Relaxed structures: Pm-3m HfRu(110) on P63/mmc Hf(0001)

6 cells of HfRu(110) on 10 of Hf(0001), with [1-11] along [1-100]; the film is strained by +0.9% and −1.1% in the plane and +0.3% along its normal. The learned potential PET-MAD placed the film on the substrate, for up to three pairs of terminations. DFT then relaxed up to 6 Å on each side of the interface, with the rest of the substrate held and the rest of the film rigid, and the same atoms of each slab alone.

The interface (86 Hf and 36 Ru atoms), relaxed in r2SCAN+rVV10:
122
Lattice="0 5.5126 0 -15.9136 0 0 0 0 38.4" pbc="T T F"
Hf -14.326 0.919 7.174
Hf -11.143 0.919 7.174
Hf -7.96 0.919 7.174
Hf -4.778 0.919 7.174
Hf -1.595 0.919 7.174
Hf -12.734 3.675 7.174
Hf -9.552 3.675 7.174
Hf -6.369 3.675 7.174
Hf -3.186 3.675 7.174
Hf -0.004 3.675 7.174
Hf -12.732 1.836 9.595
Hf -9.549 1.836 9.595
Hf -6.366 1.836 9.595
Hf -3.183 1.836 9.595
Hf -0.001 1.836 9.595
Hf -14.323 4.593 9.595
Hf -11.14 4.593 9.595
Hf -7.957 4.593 9.595
Hf -4.775 4.593 9.595
Hf -1.592 4.593 9.595
Hf -14.322 0.919 12.157
Hf -11.139 0.919 12.157
Hf -7.957 0.919 12.157
Hf -4.774 0.919 12.157
Hf -1.591 0.919 12.157
Hf -12.731 3.675 12.157
Hf -9.548 3.675 12.157
Hf -6.365 3.675 12.157
Hf -3.183 3.675 12.157
Hf 0 3.675 12.157
Hf -9.515 1.816 14.641
Hf -6.402 1.825 14.646
Hf -11.139 4.534 14.638
Hf -4.738 4.584 14.648
Hf -15.894 1.82 14.676
Hf -12.742 1.832 14.706
Hf -3.157 1.893 14.691
Hf -14.301 4.611 14.667
Hf -7.993 4.626 14.705
Hf -1.63 4.639 14.681
Hf -10.983 0.774 17.048
Hf -4.854 0.883 17.001
Hf -6.32 3.707 16.983
Hf -0.034 3.761 17.045
Hf -1.615 1.074 17.197
Hf -9.589 3.545 17.153
Hf -12.764 3.727 17.241
Hf -14.372 0.965 17.25
Hf -7.947 0.952 17.333
Hf -3.22 3.683 17.309
Ru -6.789 0.409 19.708
Hf -12.19 1.437 19.692
Hf -4.122 1.463 19.716
Ru -9.485 2.288 19.685
Ru -1.551 2.318 19.694
Hf -14.772 3.193 19.705
Hf -6.9 3.158 19.727
Ru -4.236 4.228 19.717
Hf -1.517 5.03 19.711
Hf -9.51 5.085 19.713
Ru -14.815 0.454 19.792
Ru -12.133 4.173 19.768
Ru -10.813 0.485 22.015
Ru -2.859 0.483 22.006
Hf -8.174 1.382 21.984
Hf -0.213 1.387 21.992
Ru -13.467 2.312 22.02
Ru -5.511 2.314 22.007
Hf -10.816 3.236 21.983
Hf -2.858 3.241 21.987
Ru -8.169 4.138 22.007
Ru -0.222 4.14 22.024
Hf -13.469 5.067 22
Hf -5.515 5.071 21.964
Ru -14.798 0.476 24.29
Ru -6.842 0.475 24.276
Hf -12.14 1.395 24.292
Hf -4.191 1.394 24.287
Ru -9.49 2.315 24.285
Ru -1.54 2.309 24.288
Hf -14.802 3.23 24.294
Hf -6.84 3.232 24.285
Ru -12.145 4.15 24.288
Ru -4.189 4.152 24.279
Hf -9.493 5.069 24.289
Hf -1.539 5.068 24.293
Ru -10.82 0.475 26.561
Ru -2.863 0.475 26.561
Hf -8.167 1.394 26.561
Hf -0.21 1.394 26.561
Ru -13.472 2.312 26.561
Ru -5.515 2.312 26.561
Hf -10.82 3.231 26.561
Hf -2.863 3.231 26.561
Ru -8.167 4.15 26.561
Ru -0.21 4.15 26.561
Hf -13.472 5.069 26.561
Hf -5.515 5.069 26.561
Ru -14.797 0.476 28.848
Ru -6.84 0.476 28.848
Ru -9.492 2.313 28.848
Ru -1.536 2.313 28.848
Ru -12.145 4.151 28.848
Ru -4.188 4.151 28.848
Hf -12.143 1.393 28.898
Hf -4.186 1.393 28.898
Hf -14.795 3.231 28.898
Hf -6.838 3.231 28.898
Hf -9.49 5.068 28.898
Hf -1.534 5.068 28.898
Ru -10.818 0.472 30.97
Ru -2.861 0.472 30.97
Ru -13.47 2.31 30.97
Ru -5.513 2.31 30.97
Ru -8.165 4.147 30.97
Ru -0.208 4.147 30.97
Hf -8.162 1.395 31.198
Hf -0.205 1.395 31.198
Hf -10.814 3.233 31.198
Hf -2.858 3.233 31.198
Hf -13.467 5.071 31.198
Hf -5.51 5.071 31.198

The strained slab of Pm-3m HfRu(110) alone (36 Hf and 36 Ru atoms), relaxed in r2SCAN+rVV10:
72
Lattice="0 5.5126 0 -15.9136 0 0 0 0 25.6" pbc="T T F"
Hf -12.145 1.401 7.076
Hf -4.188 1.401 7.076
Hf -14.797 3.238 7.076
Hf -6.841 3.238 7.076
Hf -9.493 5.076 7.076
Hf -1.536 5.076 7.076
Ru -14.798 0.481 7.27
Ru -6.841 0.481 7.27
Ru -9.493 2.319 7.27
Ru -1.537 2.319 7.27
Ru -12.146 4.156 7.27
Ru -4.189 4.156 7.27
Ru -10.819 0.481 9.397
Ru -2.863 0.481 9.397
Hf -8.167 1.4 9.359
Hf -0.21 1.4 9.359
Ru -13.472 2.319 9.397
Ru -5.515 2.319 9.397
Hf -10.819 3.238 9.359
Hf -2.863 3.238 9.359
Ru -8.167 4.157 9.397
Ru -0.21 4.157 9.397
Hf -13.472 5.075 9.359
Hf -5.515 5.075 9.359
Ru -14.798 0.481 11.679
Ru -6.841 0.481 11.679
Hf -12.146 1.4 11.663
Hf -4.189 1.4 11.663
Ru -9.493 2.319 11.679
Ru -1.537 2.319 11.679
Hf -14.798 3.238 11.663
Hf -6.841 3.238 11.663
Ru -12.146 4.157 11.679
Ru -4.189 4.157 11.679
Hf -9.493 5.075 11.663
Hf -1.537 5.075 11.663
Ru -10.82 0.481 13.938
Ru -2.863 0.481 13.938
Hf -8.168 1.4 13.938
Hf -0.211 1.4 13.938
Ru -13.472 2.319 13.938
Ru -5.515 2.319 13.938
Hf -10.82 3.238 13.938
Hf -2.863 3.238 13.938
Ru -8.168 4.157 13.938
Ru -0.211 4.157 13.938
Hf -13.472 5.075 13.938
Hf -5.515 5.075 13.938
Ru -14.797 0.482 16.226
Ru -6.84 0.482 16.226
Ru -9.493 2.32 16.226
Ru -1.536 2.32 16.226
Ru -12.145 4.157 16.226
Ru -4.188 4.157 16.226
Hf -12.143 1.4 16.276
Hf -4.186 1.4 16.276
Hf -14.795 3.237 16.276
Hf -6.838 3.237 16.276
Hf -9.491 5.075 16.276
Hf -1.534 5.075 16.276
Ru -10.818 0.479 18.348
Ru -2.861 0.479 18.348
Ru -13.47 2.317 18.348
Ru -5.513 2.317 18.348
Ru -8.165 4.154 18.348
Ru -0.209 4.154 18.348
Hf -8.162 1.402 18.576
Hf -0.206 1.402 18.576
Hf -10.815 3.24 18.576
Hf -2.858 3.24 18.576
Hf -13.467 5.077 18.576
Hf -5.51 5.077 18.576
